Relaxed surfaces of Bi2Cd7Mg16Te23 (P1)

Miller indices refer to the conventional cell with roughly a = 9.2 Å, b = 13.7 Å, c = 12.9 Å, alpha = 90.0°, beta = 90.0°, gamma = 90.0°. A slab's termination, or an adsorbate's site, needn't be the most stable one. Unless it was free, the lattice is the bulk crystal's, which may come from another functional.

A (010) slab (2 Bi, 7 Cd, 16 Mg and 23 Te atoms), relaxed in r2SCAN with the first 16 atoms held:
48
Lattice="9.2481 0 0 0.0016 13.0607 0 0 0 25.9915" pbc="T T F"
Te 2.323 1.668 11.813
Te 6.952 1.667 11.784
Cd 0.024 6.535 11.844
Te 6.891 8.097 11.838
Mg 0.02 0.062 11.947
Mg 4.609 6.495 11.86
Te 2.36 8.133 11.854
Cd 4.645 13.055 11.905
Mg 2.319 3.246 14.133
Cd 6.938 3.258 14.147
Te 4.595 4.879 14.145
Mg 6.899 9.747 14.133
Bi 9.068 11.462 14.146
Te 0.034 4.878 14.17
Cd 2.133 9.924 14.152
Te 4.617 11.383 14.176
Te 2.286 8.389 7.099
Te 6.969 8.387 7.115
Bi 0.008 12.768 7.098
Te 2.245 1.607 7.185
Te 7.015 1.607 7.179
Mg 0.007 7.056 7.821
Cd 4.624 7.074 7.846
Mg 4.632 0.33 7.89
Mg 6.979 3.259 9.541
Te 4.619 4.806 9.48
Te 0.004 4.871 9.462
Mg 2.267 3.244 9.552
Mg 2.324 9.694 9.561
Mg 6.928 9.705 9.568
Te 4.625 11.314 9.598
Te 0.005 11.41 9.685
Te 2.321 1.579 16.356
Te 6.935 1.591 16.437
Te 6.919 8.036 16.35
Te 2.331 8.064 16.375
Mg 0.014 6.509 16.535
Mg 4.613 6.467 16.547
Mg 0.011 13.01 16.522
Mg 4.632 13.032 16.491
Cd 2.322 3.733 18.136
Mg 2.308 10.217 18.084
Cd 6.978 10.263 18.061
Mg 6.927 3.715 18.175
Te 4.614 11.516 18.8
Te 4.643 5.02 18.905
Te 9.229 5.015 18.866
Te 0.045 11.531 18.886

A (010) slab (2 Bi, 7 Cd, 16 Mg and 23 Te atoms), relaxed in r2SCAN with the first 16 atoms held:
48
Lattice="9.2481 0 0 0.0016 13.0607 0 0 0 26.0938" pbc="T T F"
Te 0.034 11.348 11.686
Cd 2.327 3.343 11.753
Mg 6.912 3.339 11.798
Te 4.646 4.959 11.843
Mg 2.371 9.725 11.795
Cd 6.885 9.724 11.787
Te 4.604 11.435 11.819
Te 9.22 4.925 11.859
Te 6.731 1.763 14.147
Te 2.483 1.722 14.158
Mg 0.016 6.539 14.152
Cd 4.621 6.596 14.167
Te 2.277 8.211 14.151
Te 6.984 8.189 14.182
Mg 4.63 12.957 14.151
Bi 9.24 13.052 14.161
Bi 9.166 11.704 6.673
Te 0.031 4.981 7.149
Te 4.599 4.974 7.138
Te 4.652 11.47 7.191
Mg 7.04 10.263 7.73
Cd 2.119 10.385 7.711
Mg 2.314 3.64 7.821
Cd 6.94 3.706 7.885
Mg 9.221 12.999 9.146
Mg 4.601 6.53 9.426
Mg 4.641 13.018 9.406
Mg 0.042 6.511 9.456
Te 6.95 8.071 9.524
Te 2.3 1.543 9.607
Te 2.319 8.121 9.568
Te 6.941 1.567 9.697
Te 0.004 4.83 16.385
Te 4.637 11.343 16.429
Te 4.618 4.864 16.463
Mg 2.365 9.677 16.544
Mg 2.321 3.257 16.561
Mg 6.922 3.271 16.556
Mg 6.91 9.682 16.557
Te 0.016 11.266 16.682
Cd 4.63 0.472 18.157
Mg 4.633 6.936 18.244
Cd 0.006 6.978 18.171
Mg 0.008 0.45 18.291
Te 2.307 1.776 18.908
Te 6.955 1.779 18.897
Te 2.343 8.258 18.927
Te 6.921 8.258 18.938

A (100) slab (4 Bi, 14 Cd, 32 Mg and 46 Te atoms), relaxed in r2SCAN with the first 48 atoms held:
96
Lattice="13.0607 0 0 -0.0062 13.8198 0 0 0 30.872" pbc="T T F"
Te 4.88 1.155 12.006
Te 11.383 1.185 12.027
Mg 6.514 3.429 12.007
Te 11.429 5.731 12.014
Cd 6.591 8.079 12.031
Mg 12.951 8.064 12.039
Te 4.912 10.374 12.016
Te 11.394 10.369 12.045
Mg 6.489 12.69 12.019
Mg 13.055 3.411 12.056
Te 4.953 5.756 12.056
Cd 13.049 12.735 12.055
Te 1.758 8.059 14.142
Mg 9.748 1.142 14.309
Cd 3.259 1.157 14.349
Te 8.063 3.415 14.328
Te 1.647 3.514 14.327
Mg 3.333 5.71 14.322
Cd 9.719 5.699 14.294
Mg 3.341 10.409 14.315
Mg 9.741 10.426 14.312
Te 8.092 12.667 14.301
Te 8.184 8.094 14.394
Te 1.661 12.613 14.363
Bi 11.463 1.156 16.478
Te 4.92 5.771 16.63
Bi 13.046 8.073 16.649
Te 4.879 1.179 16.693
Mg 0.068 3.353 16.657
Mg 6.532 3.451 16.679
Te 11.343 5.598 16.692
Mg 6.534 8.064 16.674
Te 4.874 10.32 16.656
Te 11.315 10.541 16.679
Cd 6.53 12.673 16.682
Mg 0.057 12.776 16.68
Cd 9.925 1.161 18.791
Te 8.206 8.063 18.934
Mg 3.248 1.142 18.978
Te 1.622 3.434 19.001
Te 8.111 3.452 18.981
Cd 3.338 5.665 18.985
Mg 9.72 5.707 19.029
Mg 3.317 10.414 18.979
Mg 9.724 10.417 19.033
Te 1.663 12.642 18.982
Te 8.128 12.683 19.019
Te 1.717 8.07 19.142
Bi 11.182 1.158 6.753
Te 4.757 1.176 7.315
Te 4.782 5.75 7.263
Bi 0.17 8.072 7.319
Te 4.722 10.341 7.314
Te 11.447 5.793 7.426
Te 11.449 10.35 7.434
Mg 12.678 3.237 7.867
Mg 12.675 12.908 7.883
Mg 6.105 3.451 8.014
Mg 6.036 8.056 8.019
Cd 6.064 12.673 8.07
Cd 10.103 1.163 9.374
Mg 3.284 1.155 9.67
Cd 3.355 5.688 9.678
Mg 9.796 5.748 9.724
Te 8.219 8.065 9.699
Mg 3.309 10.411 9.689
Mg 9.799 10.378 9.73
Te 1.666 12.671 9.75
Te 1.632 3.428 9.783
Te 8.207 3.451 9.77
Te 8.229 12.688 9.812
Te 1.659 8.069 9.859
Te 4.929 1.148 21.215
Te 11.469 5.749 21.207
Te 11.441 10.354 21.237
Te 11.457 1.176 21.266
Mg 6.566 3.434 21.337
Te 4.967 5.752 21.3
Cd 6.629 8.084 21.348
Te 4.921 10.382 21.257
Mg 0.028 3.439 21.361
Mg 13.035 8.061 21.435
Cd 0.054 12.696 21.379
Mg 6.55 12.676 21.355
Mg 9.346 1.136 22.997
Cd 2.785 1.16 23.003
Cd 9.312 5.735 22.998
Mg 2.813 5.771 23.01
Mg 2.81 10.364 23.02
Mg 9.347 10.387 23.026
Te 8.007 3.413 23.712
Te 1.488 3.495 23.721
Te 1.518 8.066 23.724
Te 8.03 12.668 23.701
Te 8.064 8.087 23.77
Te 1.512 12.643 23.791

A (11-1) slab (4 Bi, 14 Cd, 32 Mg and 46 Te atoms), relaxed in r2SCAN with the first 42 atoms held:
96
Lattice="16.0044 0 0 -5.3506 15.7449 0 0 0 28.574" pbc="T T F"
Mg 3.99 0.995 11.607
Mg 11.941 1.004 11.59
Mg 5.34 8.882 11.606
Mg -2.761 8.854 11.655
Te -0.021 8.545 12.212
Bi 14.595 0.643 12.28
Te 6.637 0.568 12.415
Te 8.011 8.46 12.377
Mg 0.053 2.963 12.616
Mg 7.972 3.016 12.677
Mg 1.371 10.978 12.659
Mg 9.307 10.908 12.805
Te 2.676 2.548 13.546
Te 10.577 2.526 13.546
Te 3.974 10.41 13.516
Te 11.977 10.444 13.554
Cd 4.067 4.988 13.733
Cd 11.909 5.002 13.777
Cd 5.341 12.923 13.822
Cd -2.672 12.975 13.854
Te -1.384 4.426 14.622
Te 6.726 4.607 14.618
Te 0.027 12.43 14.601
Te 7.995 12.461 14.69
Cd 9.326 15.062 14.72
Bi -0.019 7.086 14.913
Cd 8.048 7.11 14.883
Cd 1.318 14.95 14.916
Te 2.835 6.589 15.82
Te 10.714 6.64 15.774
Te -4.053 14.516 15.77
Te 3.995 14.501 15.785
Mg 2.679 1.177 16.009
Mg 10.686 1.214 16.024
Mg 4.046 9.153 16.015
Mg 11.937 9.151 16.043
Te 5.34 0.836 16.847
Te 6.67 8.665 16.823
Te 13.305 0.752 16.874
Mg 6.714 3.233 17.041
Te -1.415 8.762 16.995
Mg 7.959 11.134 17.134
Te 0.328 0.065 7.917
Te 0.952 8.253 7.881
Bi 10.242 9.794 8.67
Cd 2.807 9.925 8.788
Cd 1.57 2.314 8.986
Te -2.843 9.84 9.039
Te 5.556 9.916 8.993
Te 4.299 2.248 9.137
Te 11.759 2.309 9.07
Cd 14.154 1.052 9.182
Mg -1.513 12.074 9.92
Mg 13.265 4.346 10.037
Mg 5.464 4.578 10.045
Mg 6.584 12.155 10.04
Te 1.286 12.152 10.075
Te 0.027 4.385 10.165
Te 8.157 4.518 10.224
Mg 1.293 6.949 10.205
Te 9.345 12.137 10.286
Mg 9.403 7.082 10.446
Mg 10.781 14.668 10.502
Mg 2.544 14.362 11.027
Te 5.273 14.243 11.242
Te 12.005 6.389 11.322
Te 3.891 6.472 11.285
Te -2.588 14.199 11.296
Mg 0.374 10.997 17.029
Mg 14.686 3.203 17.286
Te 9.436 3.015 17.718
Te 1.424 2.769 17.923
Te 2.798 10.527 18.042
Te 10.586 10.584 17.966
Mg 4.122 12.917 18.169
Mg -4.388 13.141 18.277
Mg 10.916 5.422 18.372
Mg 2.772 5.331 18.539
Bi -1.536 12.931 18.668
Mg 6.979 6.777 18.833
Mg 8.162 14.621 18.85
Te 5.427 4.582 19.067
Mg 0.556 15.088 19.113
Te 13.378 4.631 19.179
Te 6.645 12.443 19.151
Cd 9.045 0.969 19.35
Cd 1.652 0.606 19.64
Mg -1.084 6.89 19.573
Cd 11.032 8.679 20.035
Te 1.49 6.98 20.161
Cd -1.721 10.588 20.157
Te 9.286 6.591 20.285
Te 2.924 14.414 20.332
Te 10.396 14.483 20.343
Te -1.523 14.941 20.843
Te -2.63 8.457 21.471

A (1-11) slab (4 Bi, 14 Cd, 32 Mg and 46 Te atoms), relaxed in r2SCAN with the first 32 atoms held:
96
Lattice="16.0025 0 0 -5.3483 15.7447 0 0 0 27.1122" pbc="T T F"
Cd 5.32 0.812 11.731
Cd 13.315 0.862 11.694
Mg 6.563 8.627 11.743
Mg -1.274 8.637 11.756
Te 5.277 6.184 11.972
Te 13.35 6.244 11.956
Te -1.365 14.023 11.999
Te 6.621 14.068 11.981
Mg 3.962 14.547 12.739
Mg 2.66 6.611 12.804
Mg -3.978 14.583 12.829
Mg 10.715 6.578 12.901
Bi 9.459 4.118 12.981
Te 1.327 4.162 13.063
Te 2.644 12.101 13.125
Te 10.625 12.146 13.257
Cd -1.35 4.631 13.918
Cd 6.867 4.601 13.855
Mg -0.021 12.51 13.936
Mg 7.895 12.473 13.871
Te 5.274 2.177 14.21
Te -1.312 10.032 14.184
Te 6.667 9.995 14.198
Te 13.346 2.122 14.254
Mg 2.638 2.609 14.987
Mg 10.698 2.726 15.022
Cd 3.954 10.385 14.98
Cd 12.038 10.423 15.119
Te 9.227 0.265 15.177
Te 1.353 0.138 15.295
Te 2.583 7.935 15.258
Te 10.628 7.996 15.33
Te -2.612 14.017 7.308
Te 5.302 13.949 7.377
Te 4.045 6.329 7.506
Te 11.738 6.601 7.648
Te 9.18 12.263 8.229
Te 7.802 3.832 8.323
Cd 3.357 0.547 8.436
Cd 11.425 0.515 8.371
Te 1.252 12.07 8.423
Te -0.258 4.085 8.46
Cd 1.57 6.055 8.671
Mg 2.925 14.117 8.755
Mg 11.102 14.074 8.916
Cd 9.386 5.949 8.966
Mg 5.468 4.806 9.356
Mg 13.327 5.135 9.352
Te -2.052 9.96 9.449
Mg 11.459 8.636 9.474
Mg -1.286 12.655 9.485
Mg 6.784 12.688 9.487
Mg 4.07 7.866 9.71
Te 11.916 2.601 9.919
Te 5.327 10.268 9.854
Te 3.816 2.59 10.05
Bi 11.254 11.492 10.36
Mg 9.072 2.809 10.569
Mg 1.009 2.893 10.614
Cd 2.591 10.906 10.56
Te 7.952 0.232 10.754
Te -0.002 0.305 10.839
Te 1.425 8.125 10.789
Te 9.163 7.956 10.929
Mg -0.008 8.393 16.08
Mg 6.603 0.623 16.182
Mg 14.773 0.595 16.204
Mg 7.955 8.4 16.218
Te -0.129 13.898 16.337
Te -1.482 6.037 16.374
Te 6.359 6.078 16.368
Te 8.425 13.686 16.358
Bi 5.436 14.306 17.176
Mg 3.69 6.519 17.424
Te 2.596 3.912 17.475
Te 10.56 4.03 17.502
Mg 11.887 6.562 17.47
Te 3.89 11.739 17.532
Cd -2.823 14.441 17.532
Cd 7.728 4.015 17.636
Cd -0.205 3.968 17.742
Te -3.826 11.662 17.683
Mg 1.189 12.03 17.754
Mg 9.394 11.582 17.895
Te 0.372 9.578 18.631
Te 14.619 1.719 18.735
Te 6.625 1.759 18.697
Mg 11.901 1.984 18.779
Te 7.842 9.526 18.764
Mg 3.868 1.803 18.863
Mg 5.081 9.628 18.905
Mg -2.531 9.535 19.036
Te 5.212 15.542 19.695
Bi 2.798 8.06 19.787
Te 12.175 7.487 19.956
Te -2.712 15.507 19.999
